Relaxed structures from a DFT study of the As vacancy at the As core of the 90° Shockley partial in GaAs (F-43m)

They can include metastable forms and reference structures, such as a clean host or a free molecule. Learned potentials proposed many of the starting structures, and made any amorphous part.

The defect in the dipole's cell (As287Ga288, charge +1), relaxed in r2SCAN:
575
Lattice="19.6274 -19.6999 0.0151 21.968 19.6999 -0.0305 0 0 16.0337" pbc="T T T"
As 22.618 -13.539 0.006
As 10.978 -10.252 0.014
As 17.968 -10.253 0.006
As 24.874 -10.239 0.007
Ga 20.291 -9.434 0.007
As 20.333 -6.975 0.012
As 27.196 -6.999 0.02
Ga 29.495 -6.234 0.044
Ga 8.597 -6.111 0.012
Ga 15.71 -6.14 0.002
Ga 22.65 -6.147 0.012
As 8.504 -3.656 0.012
As 15.842 -3.684 0
As 22.784 -3.689 0.014
Ga 3.806 -2.861 0.004
Ga 18.204 -2.87 0.008
Ga 25.1 -2.848 0.009
As 18.55 -0.426 0.01
Ga 1.089 0.417 0.004
Ga 20.872 0.422 -0.002
As 21.143 2.872 0.009
As 28.136 2.854 0.01
As 14.36 2.994 -0.004
Ga 16.642 3.74 0.007
Ga 23.469 3.712 0.012
As 30.591 6.101 0.023
As 16.712 6.175 0.009
As 23.58 6.167 0.006
Ga 19.003 6.986 0.003
Ga 25.905 6.99 0.013
Ga 32.926 6.958 -0.01
As 12.128 9.403 -0.009
As 19.023 9.434 0.001
As 25.944 9.448 -0.001
Ga 14.426 10.183 0.021
Ga 21.318 10.266 -0.008
Ga 28.271 10.268 0.005
As 21.278 12.721 -0.019
As 28.247 12.731 -0.013
Ga 23.58 13.548 -0.021
As 29.548 -3.783 0.073
As 3.432 -0.413 0.067
Ga 7.903 0.396 0.057
Ga 30.522 3.612 0.077
As 14.406 12.627 0.063
Ga 31.825 -3.046 0.254
Ga 13.895 0.61 0.275
As 32.331 -0.669 0.792
Ga 11.647 0.602 1.306
As 34.666 -0.615 1.722
Ga 12.184 -6.047 1.941
As 12.248 -3.566 1.852
Ga 39.212 0.428 1.906
As 10.968 2.924 1.897
Ga 8.699 7.001 1.95
As 21.913 19.276 1.949
As 16.961 -16.817 1.98
Ga 19.273 -15.986 1.997
As 19.161 -13.535 2.004
As 26.04 -13.51 1.99
Ga 14.465 -12.743 2.005
Ga 21.47 -12.717 2.007
As 14.466 -10.261 2.003
As 21.437 -10.262 2.009
As 28.302 -10.267 1.996
Ga 30.612 -9.529 2.011
Ga 9.816 -9.382 2.022
Ga 16.803 -9.432 2.012
Ga 23.738 -9.435 2.014
As 30.606 -7.101 2.025
As 16.847 -6.965 2.021
As 23.768 -6.982 2.017
As 9.831 -6.892 2.011
Ga 19.185 -6.152 2.017
Ga 26.069 -6.173 2.019
As 5.022 -3.665 2.016
As 19.318 -3.692 2.026
As 26.159 -3.716 2.022
Ga 35.102 -3.027 1.985
Ga 21.654 -2.856 2.014
Ga 14.695 -2.81 1.984
As 28.727 -0.461 2.005
As 21.971 -0.407 2.013
Ga 17.513 0.404 2.042
Ga 24.315 0.436 1.977
As 4.231 2.872 1.992
As 17.72 2.861 2.012
As 24.623 2.882 2.015
Ga 34.13 3.572 1.982
Ga 6.487 3.749 1.959
Ga 20.019 3.695 2.016
Ga 26.985 3.689 2.027
Ga 13.211 3.81 1.974
As 34.092 6.073 1.982
As 13.268 6.23 2.005
As 20.128 6.151 2.009
As 27.078 6.154 2.014
Ga 15.574 6.969 2.011
Ga 22.433 6.99 2.01
Ga 29.426 6.952 2.035
As 15.583 9.406 2.02
As 22.471 9.448 2
As 29.461 9.438 2.008
Ga 17.869 10.236 2.002
Ga 24.783 10.28 2.001
As 17.828 12.686 1.99
As 24.758 12.739 1.988
Ga 20.112 13.528 1.981
Ga 27.078 13.576 1.993
As 19.992 15.983 1.955
Ga 22.273 16.823 1.959
Ga 32.891 -6.334 2.112
Ga 28.453 -2.919 2.053
Ga 7.345 -2.789 2.058
As 15.22 -0.401 2.067
Ga 4.636 0.423 2.056
As 31.679 2.766 2.119
As 32.871 -3.906 2.233
As 7.02 -0.338 2.199
Ga 30.96 0.409 2.489
As 11.762 -0.362 3.64
Ga 35.711 0.424 3.828
Ga 11.198 -2.75 3.914
As 38.077 -0.429 3.883
Ga 9.854 3.793 3.926
As 9.842 6.225 3.946
As 20.427 -16.823 4
Ga 22.723 -15.997 4.012
As 15.674 -13.539 4.002
As 22.612 -13.547 4.011
Ga 17.999 -12.716 4.007
Ga 24.904 -12.727 4.009
As 10.983 -10.254 4.018
As 17.972 -10.258 4.011
As 24.861 -10.28 4.014
Ga 27.156 -9.488 4.006
Ga 13.308 -9.381 4
Ga 20.291 -9.441 4.014
As 27.154 -7.053 4.018
As 20.331 -6.984 4.018
As 13.329 -6.894 3.981
Ga 29.46 -6.346 4.021
Ga 22.641 -6.154 4.019
Ga 15.689 -6.108 4.023
Ga 8.675 -5.994 4.022
As 29.455 -3.928 4.019
As 36.242 -3.772 4.002
As 22.76 -3.698 4.022
As 15.79 -3.643 4.036
As 8.701 -3.488 4.027
Ga 3.778 -2.873 4.005
Ga 18.174 -2.851 4.029
Ga 25.067 -2.872 4.022
As 3.42 -0.42 4.003
As 25.337 -0.418 4.019
Ga 1.097 0.422 3.966
Ga 27.628 0.413 3.971
As 28.137 2.837 4.046
As 14.285 2.864 3.964
As 21.152 2.873 4.021
As 35.409 2.862 3.962
As 7.569 2.995 3.989
Ga 16.582 3.67 4.009
Ga 23.476 3.712 4.017
Ga 37.749 3.705 3.954
As 16.684 6.124 4.012
As 23.591 6.172 4.012
Ga 12.134 7 4.009
Ga 18.98 6.955 4.01
Ga 25.917 7.003 4.011
Ga 32.937 6.955 3.995
As 12.129 9.428 4.016
As 19.011 9.409 4.002
As 25.966 9.47 4.003
Ga 14.441 10.167 4.034
Ga 21.306 10.252 4.002
Ga 28.297 10.312 4.003
As 21.269 12.709 3.986
As 28.306 12.794 3.992
Ga 16.692 13.475 4.004
Ga 23.569 13.539 3.986
As 23.448 15.993 3.967
Ga 18.854 16.819 3.957
As 18.533 -0.409 4.093
Ga 14.064 0.391 4.057
Ga 20.877 0.421 4.051
Ga 30.554 3.625 4.115
As 30.592 6.108 4.064
As 14.434 12.595 4.064
Ga 31.667 -3.062 4.217
Ga 8.062 0.605 4.287
As 31.138 -0.659 4.761
Ga 10.303 0.592 5.328
As 28.862 -0.616 5.821
As 34.812 -0.476 5.871
Ga 39.249 0.426 5.903
As 10.935 2.917 5.908
As 21.967 19.287 5.949
As 16.956 -16.82 5.993
Ga 19.27 -15.994 6.006
As 19.159 -13.539 6.015
As 26.037 -13.508 6.027
Ga 14.514 -12.693 6.007
Ga 21.468 -12.723 6.018
As 21.431 -10.267 6.021
As 28.305 -10.268 6.009
As 14.489 -10.227 6.001
Ga 30.608 -9.501 6.034
Ga 9.819 -9.383 6.022
Ga 16.823 -9.419 6.015
Ga 23.732 -9.445 6.016
As 30.606 -7.068 6.041
As 16.862 -6.96 6.014
As 23.757 -6.994 6.024
As 9.831 -6.894 6.024
Ga 26.059 -6.206 6.022
Ga 19.197 -6.15 6.022
Ga 12.182 -6.047 6.007
As 26.127 -3.758 6.03
As 4.992 -3.693 6.006
As 19.329 -3.695 6.025
As 12.237 -3.561 6.008
Ga 28.417 -3.02 5.99
Ga 21.663 -2.861 6.032
Ga 35.093 -2.944 5.984
Ga 7.302 -2.808 6.009
Ga 4.45 0.413 6.045
Ga 24.314 0.448 6.041
As 4.223 2.876 6.007
As 17.698 2.86 6.024
As 24.617 2.892 6.031
Ga 13.227 3.702 5.978
Ga 20.012 3.685 6.021
Ga 26.966 3.713 6.015
Ga 34.238 3.706 6.006
Ga 6.491 3.751 6.017
As 20.121 6.145 6.017
As 13.253 6.152 5.999
As 27.072 6.172 6.022
As 34.158 6.164 5.994
Ga 15.556 6.932 6.017
Ga 8.704 6.992 5.968
Ga 22.429 6.981 6.015
Ga 29.411 6.992 6.034
As 15.583 9.372 6.027
As 22.465 9.439 6.007
As 29.455 9.464 6.016
Ga 17.871 10.211 6.007
Ga 24.778 10.267 6.005
As 17.846 12.66 5.993
As 24.746 12.725 5.993
Ga 20.121 13.528 5.99
Ga 27.063 13.554 5.99
As 20.011 15.986 5.965
Ga 22.29 16.829 5.973
Ga 32.904 -6.323 6.066
As 32.89 -3.887 6.123
Ga 14.653 -2.782 6.064
As 6.735 -0.4 6.091
As 22.001 -0.414 6.05
Ga 17.344 0.414 6.093
As 31.914 2.832 6.122
As 14.946 -0.333 6.209
Ga 32.591 0.452 6.347
As 10.191 -0.388 7.64
Ga 35.941 0.399 7.841
Ga 10.816 -2.774 7.913
As 38.228 -0.436 7.943
Ga 9.868 3.763 7.928
As 20.42 -16.823 8.018
Ga 22.716 -15.997 8.023
As 15.683 -13.524 8.016
As 22.618 -13.54 8.024
Ga 18.006 -12.704 8.023
Ga 24.902 -12.683 8.019
As 10.985 -10.24 8.03
As 17.975 -10.245 8.024
As 24.876 -10.238 8.022
Ga 13.321 -9.406 8.01
Ga 20.296 -9.43 8.027
Ga 27.179 -9.446 8.012
As 20.335 -6.971 8.032
As 27.199 -6.995 8.027
As 13.363 -6.936 7.99
Ga 29.503 -6.229 8.038
Ga 8.596 -6.11 8.029
Ga 15.715 -6.135 8.022
Ga 22.651 -6.148 8.033
As 29.557 -3.766 8.021
As 36.25 -3.802 7.963
As 8.502 -3.655 8.029
As 15.848 -3.68 8.022
As 22.782 -3.687 8.041
Ga 3.804 -2.861 8.024
Ga 18.211 -2.866 8.037
Ga 25.101 -2.862 8.037
As 18.565 -0.423 8.043
As 25.531 -0.417 7.986
Ga 1.084 0.418 8.033
Ga 20.893 0.421 8.047
Ga 27.906 0.434 7.964
As 35.456 2.832 7.981
As 7.622 2.878 7.999
As 21.146 2.872 8.032
As 28.185 2.874 8
As 14.358 2.993 8.014
Ga 16.641 3.741 8.027
Ga 23.47 3.711 8.033
Ga 37.768 3.72 7.984
As 30.601 6.137 8.033
As 9.835 6.199 7.967
As 16.711 6.175 8.028
As 23.58 6.166 8.026
Ga 12.132 6.97 8
Ga 19.001 6.987 8.021
Ga 25.906 6.986 8.027
Ga 32.947 6.974 8
As 12.129 9.405 8.013
As 19.023 9.435 8.018
As 25.944 9.446 8.016
Ga 14.437 10.157 8.027
Ga 21.317 10.268 8.011
Ga 28.268 10.272 8.021
As 14.431 12.592 8.037
As 21.277 12.723 8.001
As 28.244 12.734 8.004
Ga 16.702 13.452 7.991
Ga 23.58 13.551 7.999
As 23.465 16.005 7.986
Ga 18.867 16.8 7.971
As 3.429 -0.412 8.09
Ga 7.897 0.396 8.073
Ga 30.575 3.664 8.05
Ga 31.86 -3.081 8.156
Ga 13.892 0.61 8.293
As 32.503 -0.698 8.575
Ga 11.644 0.601 9.322
As 34.73 -0.612 9.72
As 12.247 -3.565 9.87
Ga 31.007 0.565 9.903
As 10.967 2.924 9.914
As 16.97 -16.813 10.018
Ga 19.281 -15.982 10.025
As 19.167 -13.53 10.026
As 26.041 -13.506 10.009
Ga 14.481 -12.731 10.022
Ga 21.476 -12.711 10.027
As 14.473 -10.252 10.022
As 21.445 -10.255 10.028
As 28.302 -10.259 10.014
Ga 30.608 -9.514 10.03
Ga 9.819 -9.38 10.04
Ga 16.811 -9.425 10.031
Ga 23.748 -9.426 10.031
As 30.603 -7.074 10.041
As 16.855 -6.958 10.041
As 23.784 -6.97 10.035
As 9.831 -6.89 10.028
Ga 26.087 -6.158 10.029
Ga 19.195 -6.146 10.04
Ga 12.184 -6.046 9.959
As 5.02 -3.664 10.036
As 26.199 -3.694 10.046
Ga 35.173 -3.026 9.987
Ga 28.51 -2.923 10.016
Ga 14.693 -2.809 10.002
As 22.044 -0.404 10.049
Ga 24.424 0.428 10.04
Ga 39.232 0.433 9.988
As 4.231 2.874 10.012
As 17.719 2.864 10.031
As 24.643 2.881 10.029
Ga 34.208 3.601 9.988
Ga 20.019 3.699 10.036
Ga 27 3.681 10.034
Ga 6.487 3.752 9.978
Ga 13.209 3.81 9.991
As 27.087 6.149 10.026
As 34.106 6.091 9.998
As 13.268 6.23 10.023
As 20.127 6.154 10.027
Ga 8.7 7.005 9.968
Ga 15.573 6.969 10.032
Ga 22.432 6.992 10.028
As 15.582 9.405 10.041
As 22.47 9.449 10.018
As 29.462 9.445 10.024
Ga 17.869 10.232 10.022
Ga 24.783 10.28 10.018
As 17.831 12.683 10.015
As 24.758 12.739 10.007
Ga 20.115 13.526 10.006
Ga 27.077 13.576 10.012
As 19.996 15.98 9.989
Ga 22.277 16.822 9.99
As 21.926 19.277 10.001
Ga 32.922 -6.411 10.079
As 32.952 -3.968 10.112
As 19.336 -3.686 10.052
Ga 7.343 -2.789 10.077
Ga 21.679 -2.849 10.051
As 28.834 -0.451 10.08
As 15.218 -0.399 10.085
Ga 4.634 0.425 10.078
Ga 17.51 0.407 10.063
As 31.724 2.851 10.129
Ga 29.428 6.962 10.05
As 7.019 -0.338 10.218
As 11.759 -0.362 11.655
Ga 11.196 -2.75 11.931
As 38.004 -0.433 11.929
Ga 35.589 0.393 11.923
Ga 9.855 3.794 11.942
As 20.434 -16.819 12.027
Ga 22.729 -15.99 12.034
As 15.667 -13.544 12.025
As 22.619 -13.537 12.031
Ga 17.997 -12.716 12.028
Ga 24.912 -12.714 12.028
As 10.983 -10.255 12.036
As 17.976 -10.256 12.03
As 24.874 -10.261 12.032
Ga 27.171 -9.464 12.025
Ga 13.308 -9.382 12.018
Ga 20.298 -9.434 12.033
As 20.348 -6.976 12.037
As 27.172 -7.016 12.038
As 13.33 -6.895 11.999
Ga 29.474 -6.291 12.048
Ga 15.689 -6.107 12.041
Ga 22.664 -6.14 12.041
Ga 8.675 -5.995 12.04
As 36.232 -3.775 12.035
As 22.813 -3.683 12.047
As 8.7 -3.489 12.044
Ga 3.779 -2.873 12.028
Ga 18.176 -2.848 12.046
As 3.425 -0.42 12.03
Ga 1.106 0.425 12.006
As 35.395 2.846 12
As 14.285 2.865 11.979
As 21.159 2.874 12.033
As 7.57 2.996 12.006
Ga 16.58 3.675 12.027
Ga 23.486 3.711 12.035
Ga 37.743 3.698 11.985
As 16.682 6.129 12.034
As 9.842 6.227 11.963
As 23.594 6.171 12.026
Ga 12.133 7.004 12.025
Ga 18.978 6.958 12.029
Ga 25.92 6.999 12.026
Ga 32.94 6.955 12.016
As 12.126 9.434 12.032
As 19.01 9.411 12.023
As 25.968 9.467 12.017
Ga 21.306 10.252 12.021
Ga 28.299 10.31 12.022
As 21.269 12.708 12.01
As 28.306 12.792 12.01
Ga 16.687 13.47 12.026
Ga 23.57 13.537 12.007
As 23.449 15.991 11.994
Ga 18.845 16.825 11.987
As 29.466 -3.817 12.065
As 15.791 -3.642 12.053
Ga 31.792 -3.509 12.136
Ga 25.135 -2.845 12.068
As 18.541 -0.407 12.104
As 25.526 -0.405 12.079
Ga 14.058 0.392 12.071
Ga 20.891 0.422 12.06
As 28.14 2.865 12.075
Ga 30.51 3.637 12.141
As 30.597 6.115 12.073
Ga 14.439 10.169 12.055
As 14.424 12.603 12.089
Ga 27.897 0.42 12.181
Ga 8.065 0.606 12.303
Ga 10.306 0.594 13.345
As 34.434 -0.517 13.867
Ga 39.208 0.418 13.931
As 10.937 2.918 13.924
As 16.95 -16.823 14.017
Ga 19.267 -15.991 14.027
As 19.159 -13.535 14.034
As 26.04 -13.505 14.044
Ga 14.486 -12.719 14.027
Ga 21.471 -12.714 14.036
As 21.444 -10.255 14.038
As 28.304 -10.265 14.027
As 14.476 -10.246 14.018
Ga 30.603 -9.498 14.049
Ga 9.818 -9.387 14.041
Ga 16.813 -9.429 14.031
Ga 23.748 -9.421 14.035
As 16.86 -6.968 14.029
As 23.793 -6.963 14.044
As 9.831 -6.897 14.04
Ga 19.196 -6.153 14.036
Ga 12.18 -6.049 14.023
As 4.997 -3.695 14.023
As 19.335 -3.697 14.035
As 12.235 -3.563 14.023
Ga 21.672 -2.86 14.041
Ga 35.068 -2.92 14.002
Ga 7.305 -2.809 14.026
As 22.016 -0.413 14.048
Ga 24.341 0.437 14.042
As 4.229 2.878 14.025
As 17.699 2.86 14.036
As 24.619 2.888 14.045
Ga 34.175 3.646 14.028
Ga 13.229 3.703 13.993
Ga 20.013 3.686 14.033
Ga 6.495 3.753 14.034
As 20.123 6.146 14.032
As 34.121 6.122 14.017
As 13.254 6.154 14.013
As 27.071 6.178 14.041
Ga 15.553 6.942 14.038
Ga 8.705 6.994 13.984
Ga 22.431 6.98 14.03
As 22.467 9.437 14.023
As 29.457 9.456 14.033
Ga 17.867 10.214 14.027
Ga 24.781 10.264 14.021
As 17.836 12.663 14.018
As 24.749 12.722 14.009
Ga 20.113 13.53 14.01
Ga 27.065 13.552 14.007
As 19.997 15.989 13.992
Ga 22.28 16.831 13.995
As 21.94 19.287 13.971
As 30.591 -7.06 14.066
Ga 32.889 -6.332 14.107
Ga 26.102 -6.144 14.053
As 26.245 -3.683 14.065
Ga 14.65 -2.782 14.078
Ga 28.554 -2.833 14.11
As 29.261 -0.463 14.077
As 6.743 -0.401 14.109
Ga 4.462 0.415 14.065
Ga 17.336 0.414 14.099
As 31.808 2.78 14.124
Ga 26.962 3.724 14.062
Ga 29.416 6.98 14.061
As 15.576 9.385 14.055
As 32.872 -3.868 14.213
As 14.941 -0.334 14.22
Ga 32.028 0.338 14.54
As 10.196 -0.388 15.657
Ga 35.746 0.362 15.792
Ga 10.818 -2.774 15.93
As 38.097 -0.436 15.922
Ga 27.868 0.403 15.943
Ga 9.87 3.764 15.945
As 20.424 -16.824 16.031
Ga 22.718 -15.996 16.037
As 15.664 -13.54 16.032
Ga 17.992 -12.713 16.038
Ga 24.901 -12.683 16.036
Ga 13.313 -9.415 16.026
Ga 27.176 -9.448 16.032
As 13.359 -6.943 16.005
As 36.209 -3.789 15.993
As 25.487 -0.407 16.015
As 35.402 2.813 15.999
As 7.625 2.877 16.015
Ga 37.727 3.702 15.994
As 9.837 6.199 15.983
Ga 12.135 6.968 16.013
Ga 16.683 13.466 16.009
As 23.467 16.003 15.998
Ga 18.827 16.81 15.986
